Relaxed structures from a DFT study of W(NtBu)2(NMe2)2 adsorbed on bare NiSi(010), in the setting Pnma, whose b is the shortest axis

They can include metastable forms and reference structures, such as a clean host or a free molecule. Learned potentials proposed many of the starting structures, and made any amorphous part.

A slab (C12H30N4Ni80Si80W), relaxed in r2SCAN+rVV10 with the first 64 atoms held:
207
Lattice="15.057 0 0 -1.2938 15.0013 0 0 0 31" pbc="T T F"
Si 0.959 0.353 5
Si 8.488 0.353 5
Si 4.033 0.986 5
Si 11.562 0.986 5
Ni 6.283 1.199 5
Ni 13.811 1.199 5
Ni 0.978 2.612 5
Ni 8.506 2.612 5
Si 4.4 4.103 5
Si 11.929 4.103 5
Si -0.054 4.736 5
Si 7.474 4.736 5
Ni 2.195 4.949 5
Ni 9.724 4.949 5
Ni 4.419 6.363 5
Ni 11.947 6.363 5
Si 0.312 7.853 5
Si 7.841 7.853 5
Si 3.386 8.487 5
Si 10.915 8.487 5
Ni 5.636 8.699 5
Ni 13.165 8.699 5
Ni 0.331 10.113 5
Ni 7.859 10.113 5
Si 3.753 11.604 5
Si 11.282 11.604 5
Si -0.701 12.237 5
Si 6.827 12.237 5
Ni 1.548 12.45 5
Ni 9.077 12.45 5
Ni 3.772 13.863 5
Ni 11.3 13.863 5
Ni 2.463 1.138 6.674
Ni 9.991 1.138 6.674
Ni 4.686 2.551 6.674
Ni 12.215 2.551 6.674
Si 6.936 2.764 6.674
Si 14.464 2.764 6.674
Si 2.482 3.398 6.674
Si 10.01 3.398 6.674
Ni 5.904 4.888 6.674
Ni 13.432 4.888 6.674
Ni 0.599 6.302 6.674
Ni 8.127 6.302 6.674
Si 2.848 6.515 6.674
Si 10.377 6.515 6.674
Si 5.922 7.148 6.674
Si 13.451 7.148 6.674
Ni 1.816 8.639 6.674
Ni 9.344 8.639 6.674
Ni 4.04 10.052 6.674
Ni 11.568 10.052 6.674
Si 6.289 10.265 6.674
Si 13.818 10.265 6.674
Si 1.835 10.898 6.674
Si 9.363 10.898 6.674
Ni 5.257 12.389 6.674
Ni 12.785 12.389 6.674
Ni -0.048 13.802 6.674
Ni 7.48 13.802 6.674
Si 2.201 14.015 6.674
Si 9.73 14.015 6.674
Si 5.275 14.649 6.674
Si 12.804 14.649 6.674
Si 8.352 0.482 8.175
Si 11.699 0.868 8.184
Si 11.8 4.245 8.186
Si 0.084 4.616 8.179
Si 0.188 7.968 8.177
Si 3.522 8.352 8.172
Si 3.614 11.733 8.173
Si 6.976 12.123 8.179
Ni 8.449 2.715 8.347
Ni 2.302 4.898 8.346
Si 1.046 0.272 8.447
Si 3.96 1.079 8.426
Ni 13.915 1.144 8.373
Ni 6.216 1.289 8.37
Ni 1.069 2.548 8.374
Si 4.494 4.033 8.426
Si 7.405 4.822 8.424
Ni 9.66 5.046 8.377
Ni 4.513 6.296 8.355
Ni 11.889 6.486 8.394
Si 7.937 7.801 8.419
Ni 5.741 8.646 8.357
Si 10.845 8.594 8.433
Ni 13.101 8.791 8.375
Ni 7.96 10.064 8.388
Ni 0.267 10.205 8.364
Si -0.791 12.323 8.439
Ni 9.198 12.398 8.387
Ni 1.47 12.533 8.392
Ni 11.394 13.8 8.378
Ni 3.709 13.97 8.35
Si 11.387 11.522 8.461
Ni 10 1.144 9.586
Ni 12.207 2.58 9.598
Ni 13.463 4.896 9.6
Ni 0.61 6.306 9.597
Ni 1.843 8.597 9.592
Ni 4.029 10.055 9.571
Ni 5.264 12.399 9.571
Ni 7.466 13.832 9.59
Si 14.427 2.855 9.893
Si 10.081 3.373 9.896
Si 2.829 6.569 9.906
Si 13.568 7.153 9.918
Si 6.228 10.363 9.871
Si 1.919 10.826 9.873
Si 9.688 14.109 9.899
Si 5.354 14.629 9.9
Si 6.976 2.69 10.173
Si 2.419 3.441 10.166
Ni 8.123 6.378 10.244
Si 10.415 6.507 10.199
Si 5.79 7.141 10.161
Si 13.844 10.17 10.169
Si 9.354 10.965 10.213
Si 2.217 13.969 10.159
Si 12.692 14.63 10.195
Ni 2.53 1.144 10.254
Ni 4.679 2.63 10.261
Ni 5.981 4.874 10.257
Ni 9.423 8.667 10.258
Ni 12.83 12.344 10.297
Ni -0.083 13.848 10.309
Ni 11.546 10.152 10.409
Si 11.191 1.272 11.541
Ni 13.508 1.519 11.473
Ni 8.875 2.336 11.514
Si 12.169 3.805 11.547
Ni 1.893 5.284 11.525
Ni 12.315 6.124 11.461
Si 0.514 7.497 11.547
Si 7.484 8.247 11.482
Ni 5.311 9.042 11.475
Ni 0.696 9.792 11.458
Ni 7.625 10.454 11.543
Si 3.994 11.26 11.532
Ni 1.872 12.24 11.523
Si 6.447 12.477 11.532
Ni 8.752 12.811 11.488
Ni 4.114 13.582 11.482
Si 8.736 0.014 11.57
Si 0.646 0.715 11.59
Si 4.412 0.717 11.629
Ni 6.616 0.999 11.604
Ni 0.76 2.925 11.586
Si 7.855 4.466 11.634
Ni 10.047 4.779 11.575
Si -0.408 4.941 11.567
Ni 4.168 6.682 11.638
Si 3.015 8.704 11.575
Ni 11.01 14.213 11.64
Si 4.097 4.455 11.661
Ni 13.502 8.557 11.723
Si -0.355 11.922 11.653
Si 11.292 8.262 11.76
Si 10.966 11.958 11.89
H 9.273 9.796 13.383
N -0.834 11.726 13.446
H 13.034 13.47 13.42
N 10.919 8.495 13.531
W 12.639 10.082 13.544
N 11.222 11.485 13.6
H 10.501 14.147 13.72
H 8.868 8.13 13.845
H 0.73 10.342 13.842
H 8.609 12.361 13.76
H -0.348 13.72 13.939
H 10.515 6.464 13.979
C 9.598 8.94 13.968
H 1.205 12.05 13.977
C 13.85 13.043 13.998
H 12.229 6.921 14.082
C 0.401 11.326 14.172
C 11.212 7.254 14.282
C 9.021 12.045 14.726
C 10.547 12.212 14.748
C 10.786 13.732 14.701
H 8.691 11.031 14.926
H 11.806 14.023 14.925
H 0.169 7.681 15.006
H 9.636 9.207 15.027
N 13.285 9.441 15.034
H 13.558 12.938 15.044
H 0.19 11.311 15.239
H 11.084 7.451 15.345
H 10.135 14.215 15.432
H 8.586 12.692 15.491
H 0.953 9.149 15.605
C 0.251 8.357 15.859
C 11.078 11.681 16.075
H 13.082 6.898 16.186
C 13.924 8.912 16.228
H 10.892 10.61 16.179
H 12.152 11.841 16.166
H 0.658 7.805 16.708
C 13.106 7.767 16.84
H -0.514 10.895 16.936
H 10.582 12.199 16.898
H 12.087 8.086 17.061
C 14.034 10.005 17.302
H 13.046 10.296 17.656
H 13.579 7.473 17.778
H -0.455 9.617 18.149

A slab (C12H30N4Ni80Si80W), relaxed in r2SCAN+rVV10 with the first 64 atoms held:
207
Lattice="15.057 0 0 -1.2938 15.0013 0 0 0 31" pbc="T T F"
Si 0.959 0.353 5
Si 8.488 0.353 5
Si 4.033 0.986 5
Si 11.562 0.986 5
Ni 6.283 1.199 5
Ni 13.811 1.199 5
Ni 0.978 2.612 5
Ni 8.506 2.612 5
Si 4.4 4.103 5
Si 11.929 4.103 5
Si -0.054 4.736 5
Si 7.474 4.736 5
Ni 2.195 4.949 5
Ni 9.724 4.949 5
Ni 4.419 6.363 5
Ni 11.947 6.363 5
Si 0.312 7.853 5
Si 7.841 7.853 5
Si 3.386 8.487 5
Si 10.915 8.487 5
Ni 5.636 8.699 5
Ni 13.165 8.699 5
Ni 0.331 10.113 5
Ni 7.859 10.113 5
Si 3.753 11.604 5
Si 11.282 11.604 5
Si -0.701 12.237 5
Si 6.827 12.237 5
Ni 1.548 12.45 5
Ni 9.077 12.45 5
Ni 3.772 13.863 5
Ni 11.3 13.863 5
Ni 2.463 1.138 6.674
Ni 9.991 1.138 6.674
Ni 4.686 2.551 6.674
Ni 12.215 2.551 6.674
Si 6.936 2.764 6.674
Si 14.464 2.764 6.674
Si 2.482 3.398 6.674
Si 10.01 3.398 6.674
Ni 5.904 4.888 6.674
Ni 13.432 4.888 6.674
Ni 0.599 6.302 6.674
Ni 8.127 6.302 6.674
Si 2.848 6.515 6.674
Si 10.377 6.515 6.674
Si 5.922 7.148 6.674
Si 13.451 7.148 6.674
Ni 1.816 8.639 6.674
Ni 9.344 8.639 6.674
Ni 4.04 10.052 6.674
Ni 11.568 10.052 6.674
Si 6.289 10.265 6.674
Si 13.818 10.265 6.674
Si 1.835 10.898 6.674
Si 9.363 10.898 6.674
Ni 5.257 12.389 6.674
Ni 12.785 12.389 6.674
Ni -0.048 13.802 6.674
Ni 7.48 13.802 6.674
Si 2.201 14.015 6.674
Si 9.73 14.015 6.674
Si 5.275 14.649 6.674
Si 12.804 14.649 6.674
Si 8.351 0.479 8.171
Si 11.7 0.875 8.181
Si 11.815 4.225 8.194
Si 0.062 4.629 8.199
Si 0.191 7.963 8.2
Si 3.529 8.375 8.2
Si 3.62 11.713 8.183
Si 6.969 12.106 8.178
Ni 6.21 1.281 8.345
Ni 3.714 13.954 8.34
Si 1.05 0.299 8.419
Si 3.958 1.067 8.421
Ni 13.916 1.156 8.354
Ni 1.061 2.564 8.368
Ni 8.448 2.71 8.363
Si 4.476 4.045 8.418
Si 7.416 4.821 8.409
Ni 2.281 4.905 8.351
Ni 9.672 5.037 8.386
Ni 4.508 6.309 8.376
Ni 11.895 6.461 8.365
Si 7.93 7.799 8.409
Si 10.845 8.569 8.421
Ni 5.761 8.654 8.412
Ni 13.105 8.777 8.358
Ni 7.951 10.059 8.37
Ni 0.274 10.203 8.371
Si 11.358 11.54 8.42
Si -0.787 12.314 8.442
Ni 9.179 12.395 8.385
Ni 1.48 12.527 8.378
Ni 11.392 13.805 8.38
Ni 10.002 1.127 9.597
Ni 12.221 2.562 9.621
Ni 13.446 4.883 9.646
Ni 0.583 6.313 9.643
Ni 1.838 8.623 9.628
Ni 4.069 10.074 9.624
Ni 5.272 12.383 9.564
Ni 7.457 13.826 9.583
Si 14.437 2.842 9.919
Si 10.113 3.349 9.883
Si 2.807 6.575 9.909
Si 13.511 7.121 9.912
Si 1.937 10.853 9.899
Si 9.682 14.099 9.877
Si 5.338 14.626 9.889
Si 6.331 10.364 9.996
Ni 4.651 2.622 10.243
Si 6.922 2.616 10.154
Si 2.39 3.43 10.17
Ni 5.958 4.88 10.219
Ni 8.146 6.373 10.222
Si 10.449 6.542 10.182
Si 5.909 7.168 10.2
Ni 9.385 8.636 10.238
Ni 11.517 10.091 10.209
Si 13.793 10.168 10.161
Si 9.216 10.905 10.227
Ni -0.052 13.879 10.238
Si 2.25 13.962 10.155
Si 12.739 14.658 10.166
Ni 2.541 1.135 10.255
Ni 12.821 12.364 10.292
Si 7.868 4.42 11.443
Ni 13.511 1.498 11.501
Ni 8.849 2.335 11.465
Ni 10.054 4.779 11.525
Ni 1.899 5.272 11.528
Ni 12.276 6.138 11.527
Ni 5.399 8.985 11.489
Ni 0.644 9.851 11.465
Si 6.468 12.512 11.467
Ni 8.781 12.802 11.458
Ni 4.144 13.582 11.505
Si 8.764 0.019 11.56
Si 0.661 0.703 11.622
Ni 6.63 0.959 11.635
Si 11.219 1.16 11.557
Ni 0.752 2.923 11.623
Si 12.179 3.8 11.563
Si 4.093 4.442 11.634
Si -0.409 4.956 11.608
Ni 4.221 6.651 11.582
Si 0.51 7.538 11.58
Ni 13.418 8.496 11.607
Si 3.083 8.684 11.558
Si 3.97 11.276 11.553
Si -0.32 11.971 11.55
Ni 1.868 12.271 11.571
Ni 11.072 14.117 11.563
Si 4.415 0.707 11.655
Si 10.973 11.846 11.701
Si 7.642 8.169 11.751
Si 11.141 8.314 11.83
Ni 7.593 10.502 11.924
H 9.777 6.337 13.172
H 12.782 9.921 13.181
N 8.172 7.7 13.502
N 11.053 11.141 13.463
H 8.245 5.593 13.717
W 9.528 9.47 13.716
H 13.112 11.571 13.743
C 8.903 6.46 13.818
C 12.425 10.722 13.835
N 8.048 10.598 13.855
H 5.397 10.601 14.006
H 6.38 13.005 13.955
H 6.332 8.529 14.111
H 9.763 12.662 14.175
H 6.438 6.774 14.281
H 11.486 13.064 14.265
C 6.988 7.714 14.395
C 10.747 12.264 14.393
H 8.068 13.247 14.38
C 7.141 12.777 14.702
H 9.253 6.513 14.848
H 12.431 10.362 14.862
C 7.259 11.262 14.933
C 5.818 10.728 15.005
N 10.167 8.974 15.263
H 7.305 7.827 15.434
H 10.79 11.903 15.422
H 11.545 6.693 15.501
H 12.657 8.059 15.527
H 5.757 9.784 15.544
H 5.203 11.455 15.539
H 6.826 13.244 15.638
C 11.903 7.527 16.108
C 7.914 11.03 16.296
H 8.89 11.512 16.356
C 10.748 8.462 16.485
H 8.04 9.965 16.484
H 9.313 6.835 16.769
H 12.046 10.186 16.821
H 12.372 7.127 17.009
H 7.276 11.448 17.076
C 9.699 7.7 17.306
C 11.265 9.629 17.337
H 8.863 8.347 17.575
H 10.454 10.313 17.59
H 10.16 7.341 18.228
H 11.689 9.238 18.264

The free adsorbate (C12H30N4W), relaxed in r2SCAN+rVV10:
47
C12H30N4W
W 0.121 -0.139 -0.738
C -1.45 3.253 0.596
C -1.98 1.815 0.6
C -3.39 1.778 -0.002
C -2.012 1.274 2.032
N -1.118 1.006 -0.214
H -1.419 3.644 -0.422
H -0.438 3.281 1.006
H -2.09 3.901 1.198
H -3.768 0.754 -0.015
H -4.076 2.394 0.584
H -3.375 2.153 -1.026
H -1.008 1.288 2.46
H -2.374 0.244 2.037
H -2.669 1.879 2.661
C 0.421 -1.986 2.634
C 1.556 -1.39 1.794
C 2.166 -0.184 2.516
C 2.635 -2.452 1.551
N 1.039 -0.967 0.523
H -0.35 -1.234 2.81
H -0.034 -2.827 2.109
H 0.797 -2.337 3.597
H 2.963 0.254 1.912
H 1.404 0.579 2.683
H 2.583 -0.482 3.482
H 2.211 -3.309 1.027
H 3.056 -2.798 2.498
H 3.442 -2.04 0.943
C -0.313 -2.888 -1.929
N -0.792 -1.527 -1.789
C -2.03 -1.315 -2.514
H 0.596 -3.036 -1.35
H -1.07 -3.604 -1.579
H -0.098 -3.126 -2.98
H -2.392 -0.3 -2.365
H -2.806 -2.015 -2.171
H -1.891 -1.48 -3.591
C 1.105 2.095 -2.535
N 1.416 0.878 -1.81
C 2.806 0.498 -1.974
H 0.068 2.382 -2.372
H 1.264 1.965 -3.614
H 1.751 2.92 -2.203
H 3.031 -0.393 -1.39
H 3.472 1.308 -1.644
H 3.039 0.29 -3.027

A slab (C12H30N4Ni80Si80W), relaxed in rev-vdW-DF2 with the first 64 atoms held:
207
Lattice="15.1925 0 0 -1.3054 15.1363 0 0 0 31.279" pbc="T T F"
Si 0.968 0.356 5.045
Si 8.564 0.356 5.045
Si 4.069 0.995 5.045
Si 11.666 0.995 5.045
Ni 6.34 1.21 5.045
Ni 13.935 1.21 5.045
Ni 0.987 2.635 5.045
Ni 8.583 2.635 5.045
Si 4.44 4.14 5.045
Si 12.036 4.14 5.045
Si -0.054 4.779 5.045
Si 7.541 4.779 5.045
Ni 2.215 4.993 5.045
Ni 9.812 4.993 5.045
Ni 4.459 6.42 5.045
Ni 12.055 6.42 5.045
Si 0.315 7.924 5.045
Si 7.912 7.924 5.045
Si 3.417 8.563 5.045
Si 11.013 8.563 5.045
Ni 5.687 8.777 5.045
Ni 13.284 8.777 5.045
Ni 0.334 10.204 5.045
Ni 7.93 10.204 5.045
Si 3.787 11.708 5.045
Si 11.383 11.708 5.045
Si -0.707 12.347 5.045
Si 6.888 12.347 5.045
Ni 1.562 12.562 5.045
Ni 9.159 12.562 5.045
Ni 3.806 13.988 5.045
Ni 11.402 13.988 5.045
Ni 2.485 1.148 6.734
Ni 10.081 1.148 6.734
Ni 4.728 2.574 6.734
Ni 12.325 2.574 6.734
Si 6.998 2.789 6.734
Si 14.594 2.789 6.734
Si 2.504 3.429 6.734
Si 10.1 3.429 6.734
Ni 5.957 4.932 6.734
Ni 13.553 4.932 6.734
Ni 0.604 6.359 6.734
Ni 8.2 6.359 6.734
Si 2.874 6.574 6.734
Si 10.47 6.574 6.734
Si 5.975 7.212 6.734
Si 13.572 7.212 6.734
Ni 1.832 8.717 6.734
Ni 9.428 8.717 6.734
Ni 4.076 10.143 6.734
Ni 11.672 10.143 6.734
Si 6.346 10.357 6.734
Si 13.942 10.357 6.734
Si 1.851 10.996 6.734
Si 9.447 10.996 6.734
Ni 5.304 12.5 6.734
Ni 12.9 12.5 6.734
Ni -0.048 13.926 6.734
Ni 7.547 13.926 6.734
Si 2.221 14.141 6.734
Si 9.818 14.141 6.734
Si 5.323 14.781 6.734
Si 12.919 14.781 6.734
Si 8.445 0.484 8.257
Si 11.8 0.896 8.267
Si 11.926 4.282 8.271
Si 0.078 4.674 8.263
Si 0.209 8.036 8.26
Si 3.55 8.444 8.252
Si 3.664 11.837 8.253
Si 7.036 12.249 8.26
Ni 14.039 1.157 8.44
Ni 6.281 1.298 8.44
Ni 1.074 2.579 8.443
Ni 8.524 2.74 8.418
Ni 2.322 4.941 8.418
Ni 9.756 5.088 8.444
Ni 4.549 6.361 8.425
Ni 5.792 8.724 8.425
Ni 13.227 8.866 8.447
Ni 0.267 10.296 8.436
Ni 11.492 13.932 8.449
Ni 3.744 14.095 8.419
Si 1.065 0.287 8.519
Si 4.008 1.099 8.496
Si 4.545 4.082 8.497
Si 7.483 4.878 8.494
Ni 11.996 6.545 8.468
Si 8.018 7.885 8.489
Si 10.954 8.687 8.508
Ni 8.03 10.163 8.457
Si 11.499 11.637 8.539
Si -0.789 12.447 8.512
Ni 9.279 12.51 8.457
Ni 1.49 12.641 8.464
Ni 10.094 1.154 9.694
Ni 12.312 2.61 9.714
Ni 13.589 4.936 9.718
Ni 0.613 6.363 9.705
Ni 1.867 8.669 9.702
Ni 4.064 10.15 9.677
Ni 5.316 12.507 9.678
Ni 7.527 13.961 9.701
Si 14.555 2.862 9.977
Si 10.155 3.403 9.978
Si 2.851 6.612 9.988
Si 13.679 7.212 10.002
Si 6.282 10.441 9.951
Si 1.925 10.918 9.952
Si 9.769 14.224 9.976
Si 5.384 14.756 9.982
Si 2.44 3.468 10.247
Si 5.846 7.211 10.242
Si 2.24 14.095 10.24
Ni 2.555 1.154 10.33
Ni 4.726 2.653 10.337
Si 7.041 2.715 10.256
Ni 6.035 4.923 10.332
Ni 8.195 6.438 10.319
Si 10.501 6.564 10.278
Ni 9.508 8.749 10.337
Si 13.958 10.258 10.253
Si 9.427 11.065 10.297
Si 12.815 14.766 10.27
Ni 12.944 12.459 10.383
Ni -0.081 13.972 10.391
Ni 11.643 10.258 10.515
Ni 13.651 1.512 11.58
Ni 8.94 2.371 11.623
Ni 1.93 5.311 11.631
Ni 12.402 6.196 11.564
Si 7.567 8.305 11.6
Ni 5.369 9.113 11.586
Ni 0.687 9.886 11.558
Ni 7.693 10.535 11.637
Ni 1.874 12.356 11.609
Ni 8.835 12.921 11.599
Ni 4.138 13.714 11.593
Si 8.785 0.03 11.695
Si 0.677 0.703 11.71
Si 4.432 0.742 11.743
Ni 6.656 1.015 11.696
Si 11.312 1.261 11.664
Ni 0.778 2.931 11.68
Si 12.243 3.86 11.674
Si 7.902 4.526 11.747
Ni 10.112 4.832 11.668
Si -0.39 4.955 11.697
Ni 4.218 6.722 11.727
Si 0.495 7.572 11.671
Si 3.057 8.753 11.702
Si 4 11.371 11.655
Si -0.369 12.032 11.749
Si 6.513 12.564 11.66
Ni 11.122 14.329 11.717
Si 4.158 4.476 11.766
Ni 13.615 8.639 11.819
Si 11.386 8.357 11.855
Si 11.071 12.072 12.001
H 9.366 9.913 13.473
H 13.129 13.594 13.512
N 11.015 8.599 13.642
W 12.742 10.195 13.648
N -0.855 11.851 13.555
N 11.322 11.606 13.727
H 8.948 8.237 13.934
H 8.701 12.503 13.875
H 10.633 14.278 13.854
H 0.722 10.468 13.961
H -0.375 13.865 14.024
H 10.595 6.559 14.089
C 9.686 9.049 14.067
H 1.193 12.191 14.083
C 13.957 13.175 14.095
H 12.323 7.012 14.198
C 0.385 11.461 14.286
C 11.3 7.353 14.396
C 9.108 12.17 14.847
C 10.888 13.855 14.847
C 10.64 12.33 14.88
H 8.768 11.148 15.032
H 0.114 7.7 15.083
H 9.712 9.316 15.135
N 13.41 9.538 15.137
H 11.912 14.139 15.1
H 13.671 13.08 15.152
H 0.176 11.456 15.362
H 11.167 7.55 15.467
H 0.947 9.175 15.63
H 8.667 12.814 15.623
H 10.218 14.343 15.57
C 0.232 8.398 15.925
C 11.165 11.784 16.209
H 13.169 6.982 16.298
C 14.058 8.989 16.322
H 10.976 10.704 16.304
H 12.247 11.946 16.307
H 0.659 7.851 16.779
C 13.219 7.86 16.952
H -0.417 10.95 17.039
H 10.662 12.298 17.041
H 12.202 8.204 17.185
C 14.217 10.078 17.401
H 13.235 10.419 17.757
H 13.7 7.557 17.893
H -0.426 9.661 18.258

A slab (C12H30N4Ni80Si80W), relaxed in vdW-DF2 with the first 64 atoms held:
207
Lattice="15.6532 0 0 -1.345 15.5953 0 0 0 32.2276" pbc="T T F"
Si 0.997 0.367 5.198
Si 8.824 0.367 5.198
Si 4.193 1.025 5.198
Si 12.02 1.025 5.198
Ni 6.532 1.247 5.198
Ni 14.358 1.247 5.198
Ni 1.017 2.715 5.198
Ni 8.843 2.715 5.198
Si 4.574 4.266 5.198
Si 12.401 4.266 5.198
Si -0.056 4.923 5.198
Si 7.77 4.923 5.198
Ni 2.282 5.145 5.198
Ni 10.109 5.145 5.198
Ni 4.594 6.615 5.198
Ni 12.42 6.615 5.198
Si 0.324 8.164 5.198
Si 8.151 8.164 5.198
Si 3.52 8.823 5.198
Si 11.347 8.823 5.198
Ni 5.859 9.043 5.198
Ni 13.686 9.043 5.198
Ni 0.344 10.514 5.198
Ni 8.17 10.514 5.198
Si 3.902 12.063 5.198
Si 11.729 12.063 5.198
Si -0.729 12.722 5.198
Si 7.097 12.722 5.198
Ni 1.609 12.943 5.198
Ni 9.436 12.943 5.198
Ni 3.921 14.412 5.198
Ni 11.748 14.412 5.198
Ni 2.56 1.183 6.938
Ni 10.387 1.183 6.938
Ni 4.872 2.652 6.938
Ni 12.699 2.652 6.938
Si 7.211 2.873 6.938
Si 15.037 2.873 6.938
Si 2.58 3.533 6.938
Si 10.406 3.533 6.938
Ni 6.138 5.082 6.938
Ni 13.964 5.082 6.938
Ni 0.623 6.552 6.938
Ni 8.449 6.552 6.938
Si 2.961 6.773 6.938
Si 10.788 6.773 6.938
Si 6.157 7.431 6.938
Si 13.984 7.431 6.938
Ni 1.888 8.981 6.938
Ni 9.714 8.981 6.938
Ni 4.2 10.45 6.938
Ni 12.026 10.45 6.938
Si 6.538 10.672 6.938
Si 14.365 10.672 6.938
Si 1.908 11.33 6.938
Si 9.734 11.33 6.938
Ni 5.465 12.88 6.938
Ni 13.291 12.88 6.938
Ni -0.05 14.349 6.938
Ni 7.776 14.349 6.938
Si 2.288 14.57 6.938
Si 10.115 14.57 6.938
Si 5.484 15.229 6.938
Si 13.311 15.229 6.938
Si 8.798 0.433 8.608
Si 12.071 1.026 8.62
Si 12.4 4.356 8.614
Si -0.002 4.906 8.618
Si 7.798 4.945 8.645
Ni 2.321 5.102 8.649
Ni 10.116 5.147 8.647
Ni 4.598 6.607 8.638
Si 0.33 8.213 8.609
Si 3.587 8.791 8.599
Ni 13.697 9.029 8.647
Si 3.877 12.117 8.604
Si 7.168 12.728 8.613
Ni 3.875 14.446 8.649
Si 1.01 0.362 8.698
Si 4.213 1.053 8.653
Ni 6.528 1.244 8.65
Ni 14.389 1.206 8.668
Ni 1.002 2.709 8.659
Ni 8.805 2.753 8.656
Si 4.598 4.285 8.65
Ni 12.386 6.68 8.711
Si 8.197 8.217 8.653
Si 11.37 8.899 8.701
Ni 5.9 9.01 8.654
Ni 0.277 10.542 8.69
Ni 8.171 10.53 8.66
Si -0.745 12.76 8.702
Ni 1.588 12.922 8.68
Ni 9.488 12.9 8.704
Ni 11.73 14.403 8.681
Si 11.79 12.053 8.78
Ni 5.493 12.889 10.25
Ni 10.411 1.21 10.294
Ni 12.686 2.735 10.28
Si 14.996 2.918 10.35
Ni 14.044 5.083 10.341
Ni 0.647 6.564 10.262
Ni 1.979 8.903 10.295
Ni 4.198 10.47 10.279
Si 6.468 10.719 10.318
Si 1.99 11.227 10.292
Ni 7.719 14.435 10.307
Si 10.029 14.663 10.326
Ni 2.61 1.177 10.411
Ni 4.851 2.718 10.414
Si 7.164 2.88 10.412
Si 2.597 3.498 10.406
Si 10.422 3.505 10.352
Ni 6.206 5.062 10.401
Ni 8.434 6.62 10.38
Si 2.949 6.756 10.35
Si 10.73 6.8 10.411
Si 6.138 7.367 10.391
Si 14.1 7.436 10.369
Si 14.242 10.608 10.43
Si 9.752 11.304 10.449
Si 2.218 14.606 10.386
Si 5.487 15.203 10.352
Si 13.299 15.157 10.416
Ni 9.834 8.99 10.537
Ni 13.339 12.819 10.579
Ni -0.115 14.382 10.553
Ni 11.944 10.623 10.921
Ni 0.438 10.383 11.723
Ni 12.501 6.62 11.783
Ni 1.727 12.875 11.795
Ni 9.326 13.059 11.82
Ni 6.576 1.221 11.922
Ni 14.343 1.295 11.856
Ni 8.868 2.725 11.909
Ni 0.985 2.811 11.914
Ni 10.162 5.13 11.906
Ni 2.304 5.172 11.925
Ni 4.566 6.658 11.94
Si 7.979 8.32 11.93
Ni 5.82 9.082 11.866
Ni 8.084 10.612 11.87
Ni 3.929 14.402 11.87
Ni 11.635 14.59 11.904
Si 12.038 1.119 12.041
Si 12.35 4.33 12.019
Si 3.905 12.086 12.031
Si 7.053 12.699 12.021
Si 8.764 0.424 12.056
Si 0.893 0.549 12.075
Si 4.307 0.934 12.082
Si 4.496 4.368 12.097
Si 7.89 4.842 12.073
Si 0.011 4.923 12.081
Si 0.338 8.091 12.061
Si 3.552 8.758 12.067
Ni 13.872 9.038 12.147
Si -0.515 12.458 12.084
Si 11.6 8.699 12.253
Si 11.434 12.382 12.467
N -0.926 12.226 13.947
H 9.598 10.215 13.982
N 11.273 8.908 14.092
W 13.061 10.495 14.128
H 13.537 13.993 14.071
N 11.666 11.972 14.218
H 0.655 10.804 14.282
H 1.154 12.499 14.448
H 9.056 13.078 14.397
H 10.846 6.858 14.549
H 9.206 8.56 14.472
H -0.425 14.217 14.54
H 11.134 14.695 14.455
H 12.569 7.282 14.625
C 9.938 9.368 14.568
C 0.348 11.783 14.639
C 14.372 13.536 14.59
C 11.562 7.631 14.841
C 9.424 12.615 15.314
H 9.046 11.599 15.36
C 10.973 12.708 15.399
C 11.294 14.232 15.431
H 0.016 7.894 15.565
H 10.002 9.65 15.621
N 13.796 9.815 15.602
H 14.117 13.375 15.638
H 0.163 11.742 15.71
H 12.306 14.445 15.76
H 11.459 7.825 15.907
H 0.866 9.382 15.999
H 10.614 14.716 16.136
H 8.996 13.165 16.156
C 0.17 8.626 16.361
C 11.446 12.087 16.733
H 13.504 7.275 16.779
C 14.466 9.251 16.787
H 11.202 11.025 16.799
H 12.524 12.195 16.857
H 0.628 8.122 17.216
C 13.595 8.14 17.434
H -0.386 11.192 17.473
H 10.955 12.6 17.564
H 12.599 8.516 17.677
C 14.68 10.359 17.858
H 13.721 10.745 18.207
H 14.072 7.814 18.361
H -0.44 9.939 18.714
